Relaxed surfaces of Ni12ZnO16H10F4 (Cm)

Miller indices refer to the conventional cell with roughly a = 25.8 Å, b = 3.0 Å, c = 9.6 Å, beta = 100.9°. A slab's termination, or an adsorbate's site, needn't be the most stable one. Unless it was free, the lattice is the bulk crystal's, which may come from another functional.

A (100) slab (4 F, 10 H, 12 Ni, 16 O and 1 Zn atoms, net moment 4 μB), relaxed in r2SCAN+U with the first 16 atoms held:
43
Lattice="3.0432 0 0 0 9.5668 0 0 0 26.9004" pbc="T T F"
O 1.522 0.385 11.246
Ni 0 6.291 11.404
Ni 1.522 3.764 11.873
Ni 0 1.241 12.307
O 1.522 7.143 12.441
H 1.522 8.091 12.605
O 0 4.783 12.923
O 1.522 2.275 13.374
H 0 8.535 13.686
O 0 9.484 13.842
Ni 1.522 5.818 13.979
Ni 0 3.29 14.422
Ni 1.522 0.762 14.888
O 0 6.681 15.033
H 0 7.607 15.297
O 1.522 4.332 15.477
H 0 5.446 6.985
H 1.522 2.881 7.533
O 0 5.771 7.887
O 1.522 3.194 8.438
F 0 0.667 8.836
Zn 1.522 6.704 8.862
Ni 0 4.196 9.309
H 0 8.656 9.51
Ni 1.522 1.666 9.742
O 0 7.692 9.71
O 1.522 5.26 10.366
O 0 2.756 10.815
H 1.522 9.037 10.948
O 0 1.81 15.937
Ni 0 5.341 16.498
H 1.522 8.051 16.546
O 1.522 9.014 16.489
Ni 1.522 2.848 17.002
Ni 0 0.321 17.501
F 1.522 6.404 17.476
O 0 3.9 17.844
O 1.522 1.325 18.353
H 0 4.248 18.743
F 0 8.358 19.022
H 1.522 1.56 19.282
Ni 1.522 7.074 19.307
F 0 5.999 19.933

A (20-1) slab (8 F, 20 H, 24 Ni, 32 O and 2 Zn atoms, net moment 8 μB), relaxed in r2SCAN+U with the first 60 atoms held:
86
Lattice="3.0432 0 0 1.5216 14.5059 0 0 0 34.5565" pbc="T T F"
O 1.522 0.599 11.268
Ni 1.522 13.762 11.498
F 1.522 4.875 11.818
O 3.043 12.326 11.881
Ni 1.522 10.915 12.256
O 3.043 9.487 12.653
F 3.043 2.667 12.782
Ni 1.522 8.081 13.043
Ni 1.522 1.246 13.148
Ni 3.043 4.667 13.128
F 3.043 6.671 13.437
O 1.522 14.346 13.522
Ni 3.043 12.911 13.913
O 1.522 11.497 14.291
F 1.522 4.465 14.451
Ni 3.043 10.07 14.68
O 1.522 8.73 14.92
O 1.522 1.678 15.082
H 1.522 2.642 15.139
H 3.043 6.753 15.344
Ni 3.043 0.419 15.57
H 1.522 8.048 15.6
O 3.043 13.497 15.93
O 3.043 6.369 16.231
Ni 1.522 12.088 16.348
Ni 1.522 5.069 16.506
H 3.043 2.937 16.576
O 3.043 10.768 16.586
O 3.043 3.822 16.953
H 1.522 9.003 17.195
H 3.043 10.163 17.334
O 3.043 0.852 17.596
H 3.043 1.755 17.929
O 1.522 8.404 17.948
Zn 3.043 14.102 18.066
Ni 3.043 7.079 18.176
O 1.522 12.786 18.326
O 1.522 5.656 18.575
H 3.043 11.116 18.932
Ni 3.043 4.23 18.966
H 1.522 12.399 19.213
H 1.522 2.014 19.42
O 1.522 2.977 19.467
O 3.043 10.442 19.621
Ni 1.522 9.099 19.852
F 1.522 0.213 20.172
O 3.043 7.663 20.234
Ni 1.522 6.253 20.61
O 3.043 4.824 21.006
F 1.522 12.51 21.136
Ni 1.522 3.419 21.397
Ni 3.043 0.005 21.482
Ni 3.043 11.089 21.502
F 3.043 2.008 21.79
O 1.522 9.684 21.876
Ni 3.043 8.248 22.267
O 1.522 6.835 22.644
F 3.043 14.309 22.805
Ni 3.043 5.408 23.034
O 1.522 4.068 23.273
H 3.043 11.59 7.208
O 3.043 10.921 7.892
Ni 1.522 9.675 8.299
H 3.043 7.47 8.518
O 3.043 8.425 8.592
H 1.522 13.691 8.907
O 1.522 13.012 9.583
Ni 3.043 11.716 9.869
O 1.522 10.283 10.232
H 1.522 1.351 10.673
Ni 3.043 8.821 10.674
H 1.522 6.608 11.134
O 1.522 7.585 11.108
O 3.043 11.577 23.441
H 3.043 12.555 23.43
H 1.522 3.31 23.862
Ni 1.522 10.344 23.862
O 3.043 8.874 24.28
Ni 1.522 7.444 24.664
O 3.043 6.156 24.951
H 3.043 5.478 25.627
O 1.522 10.756 25.983
H 1.522 11.712 26.059
Zn 3.043 9.482 26.226
O 1.522 8.233 26.689
H 1.522 7.563 27.374

A (311) slab (16 F, 40 H, 48 Ni, 64 O and 4 Zn atoms, net moment 16 μB), relaxed in r2SCAN+U with the first 68 atoms held:
172
Lattice="10.0392 0 0 -0.9961 13.6574 0 0 0 25.0951" pbc="T T F"
O 7.17 6.304 10.611
O 1.752 10.799 10.565
Ni 0.267 12.242 10.638
O 9.867 0.15 10.776
H 6.288 3.243 10.796
O 4.521 4.702 10.779
Ni 8.455 1.706 10.92
H 8.454 10.26 10.925
Ni 3.261 6.226 10.961
O 1.86 7.623 11.043
O 7.193 3.281 11.121
H 5.404 4.843 11.138
Ni 5.379 9.298 11.204
H 6.291 0.149 11.271
O 4.5 1.705 11.284
O 8.854 11.019 11.368
Ni 7.445 12.411 11.446
Ni 3.238 3.281 11.487
H 2.269 8.375 11.487
O 7.178 0.278 11.627
H 5.404 1.749 11.612
O 1.822 4.838 11.629
Ni 0.401 6.411 11.776
O 8.954 7.829 11.838
O 3.554 12.338 11.804
Ni 3.228 0.297 12.002
H 4.471 12.141 12.039
O 1.79 1.877 12.146
F 6.02 10.998 12.109
H 9.052 8.704 12.224
Ni 0.368 3.436 12.287
O 8.991 5.008 12.435
F 3.731 9.32 12.369
Zn 2.265 10.946 12.522
Ni 7.542 6.591 12.576
F 6.112 8.179 12.726
O 0.768 12.58 12.667
Ni 0.359 0.476 12.812
H 0.687 8.85 12.857
O 8.978 2.037 12.954
F 3.783 6.532 12.984
Ni 7.537 3.612 13.095
H 5.331 5.419 13.067
O 6.248 5.22 13.301
O 0.829 9.715 13.255
Ni -0.656 11.158 13.327
H 5.366 2.159 13.486
O 3.599 3.618 13.468
O 7.948 12.723 13.466
Ni 7.532 0.622 13.609
H 7.532 9.176 13.615
Ni 2.339 5.142 13.65
O 0.938 6.538 13.733
O 6.27 2.196 13.811
H 4.482 3.759 13.828
Ni 4.457 8.213 13.893
O 3.578 0.62 13.974
H 4.373 12.722 13.961
O 7.932 9.934 14.058
Ni 6.523 11.326 14.136
Ni 2.316 2.197 14.177
H 1.347 7.291 14.177
H 4.481 0.665 14.302
O 0.9 3.754 14.319
O 5.259 12.851 14.317
Ni 9.517 5.326 14.465
O 8.031 6.744 14.527
O 2.631 11.254 14.493
F 5.341 11.879 7.082
H 8.264 7.649 7.191
Zn 3.862 13.177 7.255
O 3.479 0.946 7.393
H 2.374 10.951 7.495
Ni 2.106 2.471 7.61
F 5.461 8.892 7.621
O 0.761 3.978 7.686
Ni 9.536 5.503 7.835
O 8.215 6.927 7.822
O 2.515 11.843 7.834
O 5.316 5.921 7.943
H 6.254 6.151 7.867
H 7.29 4.349 7.969
Ni 1.135 13.311 8.06
O 0.728 1.147 8.209
O 2.688 8.693 8.248
Ni 9.439 2.698 8.328
Ni 4.178 7.428 8.3
O 8.141 4.233 8.408
H -0.416 11.143 8.392
O 5.394 2.898 8.518
Ni 6.005 10.511 8.455
H 7.199 1.323 8.554
O -0.317 12.069 8.649
Ni 4.255 4.504 8.805
H 3.048 9.42 8.769
Ni 8.349 13.452 8.824
O 8.103 1.313 8.888
H 6.258 3.033 8.916
O 2.777 5.962 9.007
Ni 1.361 7.535 9.129
O -0.169 8.875 9.117
O 4.446 13.478 9.144
Ni 4.198 1.471 9.277
H 5.375 13.242 9.275
O 2.747 2.974 9.441
F 6.905 12.086 9.367
Ni 1.37 4.531 9.581
O -0.075 6.053 9.739
Ni 8.464 7.618 9.752
F 4.545 10.472 9.763
Zn 3.154 12.051 9.839
F 6.965 9.323 9.904
H -0.064 9.476 9.862
O 1.68 13.646 10.021
H 1.606 9.988 10.069
Ni 1.289 1.548 10.173
H 6.299 6.408 10.207
O -0.152 3.096 10.307
F 4.667 7.659 10.301
Ni 8.445 4.695 10.405
Ni 1.317 12.87 14.692
O 0.882 0.82 14.792
F 5.149 9.863 14.788
Ni 9.478 2.366 14.923
H 3.494 11.202 14.928
H 8.164 7.568 15.006
O 8.082 3.939 15.077
H -0.171 8.138 15.173
F 2.872 8.193 15.186
Ni 6.652 5.493 15.251
F 5.287 7.04 15.337
Zn 1.403 9.922 15.428
O -0.206 11.548 15.374
Ni 8.401 13.044 15.517
O 8.025 0.937 15.65
F 2.89 5.458 15.724
Ni 6.577 2.435 15.817
H 4.423 4.338 15.845
O 5.35 4.09 15.974
O -0.053 8.689 15.954
Ni 8.445 10.046 15.966
O 7 11.6 16.089
H 4.517 0.866 16.184
O 2.671 2.595 16.207
Ni 1.43 4.116 16.27
H 6.787 8.14 16.33
Ni 5.53 13.062 16.288
H 3.576 2.578 16.537
O 0.058 5.501 16.454
O 5.381 1.006 16.581
Ni 3.81 7.035 16.634
H 0.155 6.432 16.696
O 1.63 13.339 16.688
Ni 1.329 1.219 16.769
Ni 5.622 10.125 16.785
O 0.007 2.769 16.88
O 7.128 8.875 16.851
Ni 8.644 4.254 17.036
O 4.469 11.628 17.123
H 2.477 13.223 17.133
O 7.23 5.691 17.239
H 3.536 11.418 17.273
Ni 0.222 12.088 17.277
O 1.561 10.675 17.351
O 9.007 13.605 17.422
Ni 8.66 1.449 17.486
F 4.344 8.667 17.462
H 7.31 6.578 17.613
O 7.309 2.954 17.688
Ni 5.911 4.378 17.826
F 4.454 5.708 17.998
H 1.514 9.973 18.005

A (001) slab (8 F, 20 H, 24 Ni, 32 O and 2 Zn atoms, net moment 8 μB), relaxed in r2SCAN+U with the first 53 atoms held:
86
Lattice="3.0432 0 0 1.5216 12.9104 0 0 0 33.5831" pbc="T T F"
O 1.522 0.861 11.547
O 1.522 11.361 11.547
O 3.043 3.706 11.587
O 1.522 6.154 11.637
O 3.043 8.758 11.603
H 3.043 2.787 11.873
Ni 3.043 0.217 12.734
Ni 1.522 7.926 12.802
Ni 3.043 10.519 12.774
Ni 3.043 5.32 12.858
H 3.043 2.762 13.668
O 3.043 12.271 13.933
O 3.043 1.858 13.999
O 1.522 4.689 14.05
O 3.043 7.093 14.029
O 1.522 9.686 13.977
H 1.522 3.924 14.638
Zn 1.522 1.205 15.17
Ni 1.522 6.274 15.236
Ni 3.043 8.85 15.197
Ni 1.522 11.468 15.163
O 3.043 0.369 16.22
O 1.522 7.983 16.247
O 3.043 10.615 16.199
F 1.522 3.037 16.376
F 3.043 5.453 16.449
H 3.043 0.648 17.146
H 1.522 7.903 17.207
H 3.043 10.637 17.161
Ni 3.043 3.727 17.51
H 3.043 6.75 17.85
H 1.522 9.664 17.805
H 3.043 12.399 17.763
F 3.043 1.977 18.54
F 1.522 4.429 18.649
O 3.043 12.331 18.724
O 3.043 7.031 18.775
O 1.522 9.694 18.767
Ni 1.522 1.131 19.739
Ni 1.522 6.218 19.825
Ni 3.043 8.831 19.798
Ni 1.522 11.456 19.769
H 1.522 3.484 20.354
O 3.043 0.301 20.933
O 1.522 2.712 20.934
O 3.043 5.556 20.973
O 1.522 8.005 21.023
O 3.043 10.609 20.989
H 3.043 4.638 21.259
Ni 3.043 2.068 22.12
Ni 3.043 7.171 22.244
Ni 1.522 9.777 22.188
Ni 3.043 12.37 22.16
F 1.522 1.486 7.037
Ni 3.043 1.767 8.209
H 3.043 5.239 8.435
H 1.522 7.864 8.429
H 3.043 10.572 8.386
F 3.043 0.076 9.173
F 1.522 2.59 9.297
O 3.043 10.463 9.339
O 3.043 5.201 9.392
O 1.522 7.834 9.387
Ni 1.522 4.379 10.436
Ni 3.043 6.99 10.422
Ni 1.522 9.601 10.376
Ni 3.043 12.173 10.35
H 1.522 1.641 10.98
H 3.043 4.628 23.163
O 1.522 1.233 23.329
O 1.522 6.507 23.402
O 3.043 8.971 23.37
O 1.522 11.575 23.359
O 3.043 3.717 23.484
H 1.522 5.803 24.054
Zn 1.522 2.918 24.524
Ni 3.043 0.366 24.557
Ni 3.043 10.677 24.58
Ni 1.522 8.106 24.65
O 3.043 2.214 25.645
O 1.522 9.871 25.62
O 3.043 12.469 25.586
F 3.043 7.353 25.699
H 3.043 12.388 26.54
H 3.043 2.152 26.601
H 1.522 9.691 26.562
